Relaxed crystal structures

LiAgMgI4 (I-4), relaxed in r2SCAN:
{"group": "I-4", "cell": {"a": 6.37, "c": 12.817}, "sites": [["Li", "2a", 0, 0, 0], ["Ag", "2c", 0, 0.5, 0.25], ["Mg", "2b", 0, 0, 0.5], ["I", "8g", 0.2355, 0.2595, 0.6252]]}

KMgAsO4 (Pc), no spin, relaxed in r2SCAN:
{"group": "Pn", "cell": {"a": 5.572, "b": 8.625, "c": 9.328, "beta": 87.88}, "sites": [["K", "2a", 0.27, 0.2506, 0.733], ["K", "2a", 0.2917, 0.7593, 0.819], ["Mg", "2a", 0.2943, 0.0793, 0.1062], ["Mg", "2a", 0.2276, 0.5504, 0.4305], ["As", "2a", 0.3002, 0.9556, 0.4405], ["As", "2a", 0.2369, 0.4734, 0.0822], ["O", "2a", 0.3099, 0.7673, 0.3952], ["O", "2a", 0.1873, 0.058, 0.3046], ["O", "2a", 0.5791, 0.0195, 0.4745], ["O", "2a", 0.127, 0.9865, 0.5906], ["O", "2a", 0.3101, 0.2899, 0.038], ["O", "2a", 0.1064, 0.484, 0.2476], ["O", "2a", 0.5013, 0.5687, 0.0619], ["O", "2a", 0.0376, 0.5451, 0.9675]]}

KMgAsO4 (P21), relaxed in r2SCAN:
{"group": "P2_1", "cell": {"a": 8.777, "b": 5.446, "c": 9.15, "beta": 90.02}, "sites": [["K", "2a", 0.0001, 0, 0.2039], ["K", "2a", 0.4966, 0.5355, 0.6916], ["Mg", "2a", 0.1586, 0.9761, 0.5672], ["Mg", "2a", 0.317, 0.5271, 0.0986], ["As", "2a", 0.2093, 0.5133, 0.4382], ["As", "2a", 0.2947, 0.0243, 0.9019], ["O", "2a", 0.0386, 0.6309, 0.4973], ["O", "2a", 0.1702, 0.916, 0.7779], ["O", "2a", 0.1966, 0.4157, 0.2643], ["O", "2a", 0.262, 0.3267, 0.9304], ["O", "2a", 0.2677, 0.8708, 0.0611], ["O", "2a", 0.2728, 0.2868, 0.5459], ["O", "2a", 0.3164, 0.7675, 0.4613], ["O", "2a", 0.4739, 0.979, 0.8418]]}
